Relaxed crystal structures

NaMnAs (P4/nmm), relaxed in r2SCAN:
{"group": "P4/nmm", "origin": 2, "cell": {"a": 4.179, "c": 7.043}, "sites": [["Mn", "2a", 0.75, 0.25, 0], ["As", "2c", 0.25, 0.25, 0.2123], ["Na", "2c", 0.25, 0.25, 0.644]]}

RbLiMn2As2 (P4/nmm), relaxed in r2SCAN:
{"group": "P4/nmm", "origin": 2, "cell": {"a": 4.306, "c": 14.521}, "sites": [["Li", "2a", 0.75, 0.25, 0], ["Mn", "4f", 0.75, 0.25, 0.2084], ["As", "2c", 0.25, 0.25, 0.1099], ["As", "2c", 0.25, 0.25, 0.6922], ["Rb", "2c", 0.25, 0.25, 0.4131]]}

KLiMn2As2 (P4/nmm), relaxed in r2SCAN:
{"group": "P4/nmm", "origin": 2, "cell": {"a": 4.283, "c": 14.01}, "sites": [["Li", "2a", 0.75, 0.25, 0], ["Mn", "4f", 0.75, 0.25, 0.2165], ["As", "2c", 0.25, 0.25, 0.114], ["As", "2c", 0.25, 0.25, 0.6793], ["K", "2c", 0.25, 0.25, 0.4165]]}

RbLi2Mn2SiAs (P4/nmm), relaxed in r2SCAN:
{"group": "P4/nmm", "origin": 2, "cell": {"a": 4.31, "c": 14.658}, "sites": [["Li", "2a", 0.75, 0.25, 0], ["Li", "2c", 0.25, 0.25, 0.9028], ["Mn", "4f", 0.75, 0.25, 0.2112], ["Si", "2c", 0.25, 0.25, 0.1117], ["As", "2c", 0.25, 0.25, 0.6919], ["Rb", "2c", 0.25, 0.25, 0.412]]}

CsKLi2Mn4As4 (P4mm), relaxed in r2SCAN:
{"group": "P4mm", "cell": {"a": 4.29, "c": 14.933}, "sites": [["Li", "2c", 0.5, 0, 0], ["As", "1a", 0, 0, 0.1055], ["Mn", "2c", 0.5, 0, 0.2022], ["As", "1b", 0.5, 0.5, 0.2979], ["Cs", "1a", 0, 0, 0.4194], ["K", "1b", 0.5, 0.5, 0.6104], ["As", "1a", 0, 0, 0.6979], ["Mn", "2c", 0.5, 0, 0.7962], ["As", "1b", 0.5, 0.5, 0.8917]]}

RbLi2Mn3SbAs2 (P4/nmm), relaxed in r2SCAN:
{"group": "P4/nmm", "origin": 2, "cell": {"a": 4.372, "c": 21.145}, "sites": [["Mn", "2a", 0.75, 0.25, 0], ["Sb", "2c", 0.25, 0.25, 0.0777], ["Li", "4f", 0.75, 0.25, 0.1606], ["As", "2c", 0.25, 0.25, 0.764], ["Mn", "4f", 0.75, 0.25, 0.3027], ["As", "2c", 0.25, 0.25, 0.3699], ["Rb", "2c", 0.25, 0.25, 0.5588]]}

RbKLi2Mn4As4 (Pmma), relaxed in r2SCAN:
{"group": "Pmma", "cell": {"a": 6.074, "b": 6.074, "c": 14.31}, "sites": [["Li", "4g", 0, 0.2501, 0], ["Mn", "8l", 0.0008, 0.2497, 0.2117], ["As", "2e", 0.25, 0, 0.1112], ["As", "2f", 0.25, 0.5, 0.8882], ["As", "2e", 0.25, 0, 0.6875], ["As", "2f", 0.25, 0.5, 0.3138], ["Rb", "2e", 0.25, 0, 0.42], ["K", "2f", 0.25, 0.5, 0.5933]]}

RbMnCoAs2 (I-4m2), relaxed in r2SCAN:
{"group": "I-4m2", "cell": {"a": 3.965, "c": 14.448}, "sites": [["Rb", "2a", 0, 0, 0], ["Mn", "2c", 0, 0.5, 0.25], ["Co", "2d", 0, 0.5, 0.75], ["As", "4e", 0, 0, 0.345]]}

RbKLi2Mn4As4 (P4/nmm), relaxed in r2SCAN:
{"group": "P4/nmm", "origin": 2, "cell": {"a": 4.296, "c": 28.525}, "sites": [["K", "2c", 0.25, 0.25, 0.0409], ["As", "2c", 0.25, 0.25, 0.9121], ["Mn", "4f", 0.75, 0.25, 0.1388], ["As", "2c", 0.25, 0.25, 0.1891], ["Li", "4f", 0.75, 0.25, 0.245], ["As", "2c", 0.25, 0.25, 0.6991], ["Mn", "4f", 0.75, 0.25, 0.3512], ["As", "2c", 0.25, 0.25, 0.4019], ["Rb", "2c", 0.25, 0.25, 0.5444]]}

RbKLi2Mn4As4 (Cm), relaxed in r2SCAN:
{"group": "Cm", "cell": {"a": 16.594, "b": 4.208, "c": 8.938, "beta": 115.39}, "sites": [["As", "2a", 0.9995, 0, 0.7407], ["As", "2a", -0.049, 0, 0.2381], ["As", "2a", 0.6779, 0, 0.1447], ["As", "2a", 0.2706, 0, 0.8299], ["Mn", "2a", 0.5279, 0, 0.9004], ["Mn", "2a", 0.4213, 0, 0.0776], ["Mn", "2a", 0.1597, 0, 0.96], ["Mn", "2a", 0.7897, 0, 0.0169], ["Li", "2a", 0.0782, 0, 0.1594], ["Li", "2a", 0.8726, 0, 0.8212], ["Rb", "2a", 0.3434, 0, 0.4336], ["K", "2a", 0.6006, 0, 0.5524]]}
